Relaxed surfaces of TaLi3S4 (I-42m)

Miller indices refer to the conventional cell with roughly a = 6.0 Å, c = 10.0 Å. A slab's termination, or an adsorbate's site, needn't be the most stable one. Unless it was free, the lattice is the bulk crystal's, which may come from another functional.

A (001) slab (9 Li, 12 S and 3 Ta atoms), relaxed in r2SCAN+rVV10:
24
Lattice="6.0462 0 0 0 6.0462 0 0 0 26.393" pbc="T T F"
S 4.665 1.381 7.412
S 1.381 4.665 7.412
Ta 0 0 8.59
Li 3.023 0 8.616
Li 0 3.023 8.616
Li 3.023 3.023 8.689
S 1.373 1.373 9.791
S 4.673 4.673 9.791
S 4.4 1.646 12.009
S 1.646 4.4 12.009
Li 0 0 13.197
Li 3.023 0 13.197
Li 0 3.023 13.197
Ta 3.023 3.023 13.197
S 1.646 1.646 14.384
S 4.4 4.4 14.384
S 4.673 1.373 16.602
S 1.373 4.673 16.602
Li 3.023 3.023 17.704
Ta 0 0 17.803
Li 3.023 0 17.777
Li 0 3.023 17.777
S 1.381 1.381 18.981
S 4.665 4.665 18.981

A (001) slab (15 Li, 20 S and 5 Ta atoms), relaxed in r2SCAN+rVV10 with the first 12 atoms held:
40
Lattice="6.0462 0 0 0 6.0462 0 0 0 35.517" pbc="T T F"
S 1.645 1.645 14.381
S 4.401 4.401 14.381
S 4.668 1.378 16.574
S 1.378 4.668 16.574
Ta 0 0 17.758
Li 3.023 0 17.758
Li 0 3.023 17.758
Li 3.023 3.023 17.758
S 1.378 1.378 18.943
S 4.668 4.668 18.943
S 4.401 1.645 21.136
S 1.645 4.401 21.136
S 4.665 1.381 7.412
S 1.381 4.665 7.412
Ta 0 0 8.59
Li 3.023 0 8.616
Li 0 3.023 8.616
Li 3.023 3.023 8.689
S 1.373 1.373 9.791
S 4.673 4.673 9.791
S 4.4 1.646 12.009
S 1.646 4.4 12.009
Li 0 0 13.197
Li 3.023 0 13.197
Li 0 3.023 13.197
Ta 3.023 3.023 13.197
Li 0 0 22.32
Li 3.023 0 22.32
Li 0 3.023 22.32
Ta 3.023 3.023 22.32
S 1.646 1.646 23.508
S 4.4 4.4 23.508
S 4.673 1.373 25.726
S 1.373 4.673 25.726
Li 3.023 3.023 26.828
Ta 0 0 26.927
Li 3.023 0 26.901
Li 0 3.023 26.901
S 1.381 1.381 28.105
S 4.665 4.665 28.105
